Relaxed structures: amorphous Hf51Zr25Si12Ta12 oxide

A learned potential made each cell by melting and quenching, and DFT then relaxed it at 0 K.

A cell of the glass, with its volume free (Hf16O66Si4Ta4Zr8), relaxed in r2SCAN+rVV10:
98
Lattice="10.8453 0 0 0 10.8453 0 0 0 10.8453" pbc="T T T"
O 7.295 0.774 0.252
Zr 4.619 3.653 0.341
O 3.967 10.074 0.301
O 9.403 10.456 0.26
O 0.027 2.68 0.35
O 1.454 10.821 0.352
Zr 7.947 2.699 0.49
O 3.2 7.288 0.506
Si 1.182 3.791 0.611
O 0.65 5.292 0.585
O 4.048 1.986 1.164
O 7.746 6.41 1.163
O 0.493 8.307 1.298
O 6.404 3.532 1.585
O 5.453 7.953 1.624
Hf 8.137 10.729 1.972
Hf 4.077 0.263 2.084
O 1.813 3.508 2.062
O 8.628 1.869 2.238
O 4.615 5.063 2.2
Hf 0.992 9.904 2.229
O 6.078 0.361 2.483
Zr 3.595 7.139 2.534
Hf 6.97 7.23 2.748
O 8.094 8.817 2.653
O 3.093 9.27 2.746
O 2.083 0.944 2.871
Si 5.857 4.262 2.932
O 10.114 10.743 2.882
O 1.904 6.582 3.168
Si 1.806 2.519 3.32
O 7.026 5.204 3.586
O 5.659 3.161 4.135
O 5.023 7.154 4.09
O 4.308 0.272 4.24
O 0.377 2.667 4.153
O 9.965 7.442 4.246
O 2.999 3.073 4.258
O 1.102 9.307 4.255
O 7.878 10.757 4.296
Hf 6.247 1.11 4.397
Zr 9.636 1.286 4.405
O 7.952 2.325 4.786
Hf 0.975 7.189 4.804
O 7.23 7.68 4.874
Zr 8.899 8.912 4.904
Zr 2.822 9.88 5.027
O 1.004 5.297 5.446
Hf 7.383 4.092 5.498
Si 5.842 7.108 5.511
O 2.837 7.929 5.608
O 10.108 10.497 5.615
O 2.089 0.891 5.746
Hf 3.529 2.304 5.953
O 6.032 5.536 6.023
O 9.206 4.49 6.056
O 5.361 1.341 6.212
Ta 0.221 3.843 6.245
O 10.324 1.988 6.424
O 8.971 8.354 6.846
O 0.565 7.642 6.942
O 5.475 7.748 6.937
Hf 0.556 0.351 7.013
O 1.977 3.262 6.959
O 7.198 3.146 7.295
O 3.616 5.962 7.33
O 2.239 9.844 7.253
O 4.417 3.385 7.503
Hf 2.507 7.712 7.674
O 10.734 4.188 8.092
Hf 5.545 5.946 8.067
O 7.057 0.329 8.203
Hf 5.712 1.87 8.224
O 7.582 5.517 8.348
Ta 10.149 8.355 8.308
Hf 8.787 3.772 8.436
Hf 2.784 4.481 8.48
O 9.987 10.355 8.501
O 4.068 0.883 8.788
O 1.272 1.019 8.793
O 1.885 6.204 8.999
O 3.8 8.633 9.041
O 1.149 8.701 9.274
O 8.396 8.518 9.369
O 8.947 1.943 9.469
Hf 2.735 10.449 9.451
O 4.489 4.931 9.563
O 10.136 6.859 9.573
Ta 7.924 10.41 9.631
O 6.015 7.021 9.764
O 6.122 2.859 10
Zr 8.125 6.502 10.114
Zr 10.745 0.929 10.261
O 2.451 3.647 10.392
O 8.608 4.402 10.35
O 6.415 9.498 10.398
Ta 4.914 8.387 10.634
Hf 1.133 7.064 10.735

A cell of the glass, with its volume free (Hf17O68Si4Ta4Zr8), relaxed in r2SCAN+rVV10:
101
Lattice="10.7488 0 0 0 10.7488 0 0 0 10.7488" pbc="T T T"
O 0.228 1.45 0.011
O 1.175 4.127 0.028
O 8.129 7.685 0.29
O 4.299 1.237 0.376
O 6.01 4.175 0.382
O 0.492 9.056 0.355
O 8.789 10.687 0.472
O 7.174 1.817 0.704
O 9.141 3.351 0.795
O 3.849 5.714 0.919
Hf 2.298 7.125 0.986
O 6.08 9.712 1.137
Zr 3.815 10.132 1.221
Hf 10.299 4.938 1.437
O 0.359 6.768 1.483
Hf 0.161 10.614 1.508
O 2.064 0.751 1.761
Hf 7.387 3.535 1.9
O 8.384 5.477 2.036
Hf 7.438 0.185 2.201
Zr 7.398 7.243 2.224
O 2.663 8.667 2.25
O 8.404 9.036 2.439
O 3.367 3.218 2.548
O 9.456 0.944 2.742
O 0.314 3.685 2.904
O 2.357 6.166 2.896
O 4.316 0.09 3.028
Zr 4.014 5.024 2.994
O 5.517 6.836 2.953
O 6.665 1.865 3.072
O 6.026 4.388 3.2
O 0.277 9.389 3.158
Zr 3.175 1.558 3.656
O 8.465 3.335 3.748
Ta 10.117 2.437 3.884
Zr 1.598 7.802 3.883
O 1.086 1.159 4.15
O 10.371 7.216 4.238
Hf 9.295 8.959 4.232
O 7.721 7.318 4.269
O 7.38 10.288 4.29
Hf 6.424 3.089 4.729
O 4.185 5.175 5.01
Hf 5.964 6.577 4.977
O 3.495 7.58 4.992
O 4.655 2.285 5.089
Si 1.072 0.043 5.395
O 2.94 0.285 5.437
O 10.109 10.499 5.355
O 1.56 9.184 5.507
O 5.738 8.631 5.607
O 10.292 2.68 5.715
O 1.392 6.325 5.663
Si 6.617 9.987 5.665
O 6.809 4.854 5.792
O 2.416 2.826 6.047
O 9.375 5.107 6.063
Hf 3.72 9.214 6.115
Ta 10.325 6.641 6.178
O 7.58 2.506 6.308
O 9.364 8.283 6.317
O 5.504 0.228 6.359
Hf 3.155 6.033 6.555
O 7.759 10.163 6.821
O 5.19 6.53 6.947
O 0.853 0.62 6.952
Hf 3.718 1.57 6.953
Hf 0.868 2.678 7.222
Hf 8.12 4.228 7.359
Hf 9.863 10.031 7.439
O 3.042 7.872 7.573
Hf 7.086 1.156 7.696
O 1.983 4.818 7.815
O 3.431 10.31 7.871
O 5.251 2.226 8.079
O 10.501 6.621 8.087
O 9.154 0.951 8.349
O 10.226 3.797 8.342
O 7.333 5.764 8.326
Si 5.945 6.584 8.389
O 0.631 9.124 8.494
O 2.312 2.061 8.592
O 6.074 8.096 8.913
O 7.588 2.839 8.986
O 8.886 9.003 8.975
Ta 2.442 9.135 9.073
Ta 0.681 5.139 9.217
O 4.852 5.774 9.284
O 6.497 0.356 9.448
O 1.531 6.869 9.82
Hf 5.646 2.246 10.106
O 3.853 3.494 10.148
Zr 10.099 7.761 10.063
Zr 7.188 9.246 10.087
O 2.448 10.661 10.2
Hf 9.008 1.756 10.275
O 9.865 5.68 10.286
Zr 2.287 2.003 10.64
Si 4.614 4.847 10.558
O 3.511 8.421 10.558

A cell of the glass, with its volume free (Hf17O68Si4Ta4Zr8), relaxed in r2SCAN+rVV10:
101
Lattice="10.615 0 0 0 10.615 0 0 0 10.615" pbc="T T T"
Hf 9.06 1.862 0.031
O 3.764 6.056 0.113
Ta 4.854 7.774 0.174
O 0.864 5.017 0.518
O 5.838 4.08 0.6
O 6.38 6.727 0.606
O 9.749 10.342 0.65
O 8.757 3.721 1.128
O 8.785 6.38 1.119
O 0.279 2.17 1.192
Hf 7.525 9.971 1.246
O 5.54 9.316 1.318
O 3.025 3.609 1.376
O 3.48 8.036 1.549
O 2.997 0.923 1.628
Hf 0.881 0.299 1.677
Zr 7.181 5.073 1.712
O 8.152 1.244 1.913
Hf 10.538 3.976 2.049
Zr 2.599 6.111 2
O 0.563 7.635 2.177
Si 3.45 2.347 2.299
O 5.027 2.148 2.774
O 8.091 8.795 2.805
Hf 9.277 7.219 2.937
Zr 4.175 9.69 2.858
O 1.277 5.063 3.141
O 4.114 5.569 3.145
O 2.001 9.681 3.056
O 7.095 6.435 3.246
O 10.431 0.328 3.308
Hf 6.993 1.764 3.362
O 6.3 10.403 3.433
O 7.06 3.822 3.53
Si 1.239 8.328 3.522
O 9.438 5.237 3.554
O 2.763 2.603 3.737
O 0.11 2.949 3.92
O 2.409 7.288 3.876
O 4.853 8.176 3.992
Si 10.346 1.441 4.422
O 10.569 8.338 4.506
Hf 6.748 8.552 4.527
O 3.923 0.213 4.639
O 8.695 1.643 4.552
Zr 4.358 2.409 4.933
Hf 7.652 5.235 4.914
Hf 3.98 6.396 4.937
O 8.396 7.284 5.036
Zr 0.496 4.709 5.072
O 6.366 1.674 5.504
O 8.248 9.8 5.635
O 4.393 4.288 5.657
O 6.002 6.484 5.692
O 0.42 0.98 5.783
O 2.187 5.579 5.805
O 9.361 4.876 6.076
Ta 7.971 0.975 6.296
O 3.004 8.384 6.329
Ta 9.475 8.248 6.449
O 5.638 9.289 6.362
O 3.33 1.974 6.51
Hf 3.671 10.27 6.501
O 1.07 3.466 6.611
O 7.067 4.243 6.643
O 0.177 6.977 6.775
O 9.166 2.21 7.086
Zr 2.979 3.968 7.25
O 3.853 6.015 7.461
Hf 2.061 7.063 7.521
O 10.228 9.613 7.52
Hf 5.814 5.587 7.592
Hf 0.707 1.73 7.67
O 8.076 7.87 7.695
O 2.092 0.11 7.919
O 7.25 0.447 7.955
Hf 8.765 4.187 7.957
O 4.79 0.502 8.131
Zr 6.135 9.256 8.33
O 4.946 3.797 8.432
O 1.826 5.198 8.682
O 5.663 7.298 8.832
O 2.442 2.49 8.912
O 7.372 5.387 8.889
O 1.595 8.221 8.989
Hf 6.15 1.888 9.096
O 10.481 3.38 9.113
O 9.802 5.708 9.055
O 10.258 0.89 9.197
O 7.879 2.868 9.244
Ta 0.222 9.526 9.397
Hf 3.216 0.623 9.592
Si 0.483 4.854 9.559
O 4.369 9.274 9.603
Hf 8.145 7.029 9.832
O 9.785 8.164 9.95
O 7.301 8.917 10.098
O 4.59 1.916 10.355
Zr 4.12 4.041 10.362
O 7.115 0.852 10.462
O 1.691 10.234 10.538

A cell of the glass, with its volume free (Hf17O70Si4Ta4Zr9), relaxed in r2SCAN+rVV10:
104
Lattice="10.8183 0 0 0 10.8183 0 0 0 10.8183" pbc="T T T"
O 10.425 0.878 0.243
O 3.5 7.684 0.216
Ta 6.468 3.022 0.319
O 1.759 10.39 0.435
O 7.059 4.939 0.533
Ta 6.293 10.587 0.543
O 1.766 3.575 0.563
Zr 5.081 6.385 0.595
O 8.797 6.96 0.65
O 4.538 2.541 0.752
O 9.809 4.7 0.849
O 4.321 10.653 0.852
O 1.079 6.292 1.026
O 3.951 4.864 1.141
O 10.775 8.666 1.056
Si 8.408 5.464 1.239
O 6.67 8.722 1.219
O 7.009 1.348 1.449
Zr 2.056 8.165 1.616
Zr 8.878 8.857 1.725
Ta 0.681 4.498 1.791
Zr 0.688 0.764 1.992
O 2.586 1.405 2.357
O 6.154 3.472 2.427
O 5.863 6.45 2.414
O 0.203 2.677 2.543
O 4.072 8.703 2.51
Zr 3.827 3.168 2.557
O 8.204 5.358 2.843
O 9.777 10.478 2.773
O 1.697 9.827 2.971
O 5.993 10.458 2.976
Hf 3.8 10.695 3.127
O 2.133 4.33 3.183
Hf 5.983 8.326 3.192
O 8.132 7.967 3.303
O 2.113 7.169 3.368
Hf 6.687 1.751 3.508
O 10.642 4.978 3.676
O 4.663 1.665 3.753
O 8.667 1.711 3.889
Hf 6.316 5.12 3.979
Si 9.575 0.448 4.205
O 4.378 4.39 4.205
Hf 9.28 6.361 4.399
O 0.259 0.997 4.565
Hf 0.715 3.224 4.572
Zr 3.006 5.869 4.635
O 4.852 6.968 4.647
O 10.557 7.856 4.572
Hf 1.458 8.754 4.808
O 6.898 3.391 4.888
O 3.494 9.812 4.916
O 2.371 2.278 5.16
O 7.484 6.073 5.234
O 6.431 8.781 5.191
O 8.98 10.251 5.302
O 6.797 0.987 5.581
O 1.841 4.709 5.876
O 2.614 7.498 5.983
Hf 4.506 8.456 6.034
Ta 7.298 10.115 6.217
O 9.77 5.583 6.385
O 1.044 9.853 6.366
O 0.088 2.854 6.466
Hf 3.561 3.122 6.58
Zr 1.168 0.915 6.724
Hf 7.096 2.728 6.767
O 4.71 4.811 6.754
O 5.386 10.077 7.022
O 3.079 1.095 7.264
O 5.29 2.236 7.416
Si 8.602 5.776 7.543
O 7.478 4.561 7.636
O 8.483 1.784 7.737
Hf 0.61 4.559 7.673
O 7.585 7.024 7.782
O 4.619 7.473 7.785
O 7.92 9.749 7.9
O 2.522 3.633 8.196
Hf 5.675 5.663 8.263
Hf 4.766 0.504 8.441
O 0.104 0.431 8.519
O 9.625 5.63 8.819
O 1.357 6.111 8.807
O 0.046 3.371 9.125
Zr 2.964 7.477 9.057
O 3.397 9.826 9.229
Hf 9.635 1.958 9.38
O 9.63 8.323 9.352
Hf 7.544 8.448 9.391
O 3.919 5.7 9.484
O 5.534 3.912 9.608
O 5.946 9.697 9.668
O 3.252 1.435 9.806
O 1.25 8.343 9.793
O 6.256 6.915 9.871
O 6.061 1.245 9.974
Hf 10.764 9.904 10.01
Hf 10.676 6.784 10.146
Zr 3.421 3.645 10.164
O 8.182 2.774 10.44
Si 3.133 10.807 10.521
O 8.351 9.988 10.815

A cell of the glass, with its volume free (Hf17O68Si4Ta4Zr8), relaxed in r2SCAN+rVV10:
101
Lattice="10.8652 0 0 0 10.8652 0 0 0 10.8652" pbc="T T T"
O 1.081 1.101 0.067
O 8.644 8.886 0.203
O 3.82 7.542 0.321
O 9.617 2.209 0.418
O 6.354 8.357 0.687
O 6.518 2.56 0.98
O 5.15 4.87 0.996
Hf 3.39 5.576 1.127
Si 0.465 7.57 1.165
O 2.977 10.271 1.225
Hf 0.627 2.574 1.427
Zr 4.578 8.978 1.492
O 9.92 6.927 1.565
Zr 8.18 1.48 1.709
O 7.669 5.662 1.7
Hf 7.929 7.644 1.723
O 0.68 9.138 1.709
O 1.642 6.66 1.84
O 2.565 3.844 2.184
O 10.684 4.146 2.231
Hf 6.281 4.117 2.398
O 10.178 1.195 2.527
O 2.142 1.445 2.547
O 7.476 10.67 2.601
O 8.1 3.255 2.843
Hf 9.266 5.16 3.001
O 3.284 8.557 3.011
Hf 2.027 10.173 3.08
Si 3.054 2.654 3.188
O 3.973 6.122 3.153
O 6.118 8.338 3.164
O 4.705 2.489 3.324
O 8.554 7.415 3.711
O 9.633 9.723 3.74
Si 10.066 0.406 3.93
Hf 2.223 6.894 3.856
O 6.492 5.272 4.008
O 0.132 6.238 4.044
Zr 7.398 9.614 4.366
O 0.715 0.415 4.481
Hf 5.444 6.825 4.503
O 1.252 8.628 4.551
O 3.264 10.527 4.676
O 2.745 2.431 4.808
Hf 10.161 7.995 4.807
O 8.94 1.05 4.892
O 9.285 4.533 4.911
O 6.135 0.041 5.103
Hf 4.585 1.225 5.144
O 2.186 5.402 5.304
O 3.535 7.551 5.535
O 0.237 2.923 5.576
Hf 0.224 4.998 5.831
O 6.59 7.957 5.802
Hf 9.027 2.768 6.001
O 4.905 5.512 6.035
O 8.863 9.111 6.046
Hf 1.451 1.461 6.157
O 5.084 2.549 6.433
Zr 2.744 9.391 6.421
O 10.54 6.869 6.504
O 7.335 3.52 6.631
O 0.889 10.33 6.849
O 3.288 0.737 6.892
Ta 3.121 6.047 6.98
Ta 5.65 4.138 7.17
O 9.857 4.185 7.369
Zr 7.681 7.869 7.516
O 9.535 1.401 7.558
O 3.505 4.152 7.57
O 4.407 9.466 7.567
Hf 9.788 10.229 7.638
O 1.378 5.289 7.772
O 2.217 7.716 7.754
O 7.769 5.844 7.929
O 1.213 2.285 8.044
O 4.439 6.447 8.301
O 9.7 8.275 8.342
O 7.86 9.916 8.371
Si 8.915 4.834 8.541
Hf 0.294 6.988 8.593
O 5.956 1.145 8.67
Hf 4.158 0.441 8.792
O 5.768 3.987 9.018
O 6.356 8.113 9.019
Ta 2.361 3.589 9.084
Zr 4.284 8.188 9.195
O 8.491 3.443 9.308
O 9.927 5.72 9.435
O 2.703 9.854 9.356
O 10.589 10.658 9.422
Zr 10.458 1.924 9.464
O 3.471 2.178 9.611
Zr 6.761 2.487 9.863
O 2.77 5.06 10.191
Ta 7.184 9.658 10.177
O 0.804 3.432 10.308
O 5.101 10.02 10.31
O 0.788 7.859 10.436
O 7.628 0.597 10.677
Hf 1.308 10.06 10.704
